Relaxed structures from a DFT study of gaseous Zn(OtBu); name: (tert-butoxo)zinc

They can include metastable forms and fragments. An ion may have rearranged or come apart. Learned potentials proposed many of the starting structures.

The neutral form of Zn(OtBu) (4 C, 9 H, 1 O and 1 Zn atoms, doublet), relaxed in ωB97X-D3(BJ):
15
pbc="F F F"
Zn -0.81 -2.698 1.075
C 1.316 -0.196 0.545
C -0.16 -0.055 0.149
C -0.351 -0.438 -1.324
C -0.631 1.385 0.383
O -0.966 -0.883 0.976
H 1.962 0.478 -0.041
H 1.443 0.036 1.613
H 1.665 -1.23 0.372
H -0.006 -1.472 -1.501
H 0.218 0.225 -1.996
H -1.417 -0.379 -1.593
H -1.696 1.478 0.121
H -0.053 2.099 -0.225
H -0.515 1.65 1.445

The cation of Zn(OtBu) (4 C, 9 H, 1 O and 1 Zn atoms, charge +1, singlet), relaxed in ωB97X-D3(BJ):
15
pbc="F F F"
Zn -0.129 -2.38 1.218
C 1.227 -0.274 0.567
C -0.216 -0.053 0.097
C -0.376 -0.393 -1.38
C -0.668 1.379 0.414
O -1.08 -0.916 0.877
H 1.978 0.306 0.009
H 1.342 -0.053 1.641
H 1.53 -1.35 0.365
H -0.052 -1.431 -1.582
H 0.226 0.275 -2.013
H -1.431 -0.303 -1.677
H -1.721 1.504 0.124
H -0.059 2.1 -0.15
H -0.571 1.589 1.489

The anion of Zn(OtBu) (4 C, 9 H, 1 O and 1 Zn atoms, charge -1, singlet), relaxed in ωB97X-D3(BJ):
15
pbc="F F F"
Zn -0.888 -2.895 1.186
C 1.325 -0.171 0.533
C -0.172 -0.064 0.162
C -0.339 -0.423 -1.332
C -0.63 1.396 0.373
O -0.938 -0.898 0.958
H 1.96 0.512 -0.063
H 1.454 0.065 1.602
H 1.673 -1.205 0.374
H -0.003 -1.459 -1.504
H 0.233 0.25 -1.998
H -1.407 -0.369 -1.603
H -1.698 1.484 0.114
H -0.053 2.115 -0.239
H -0.517 1.664 1.437
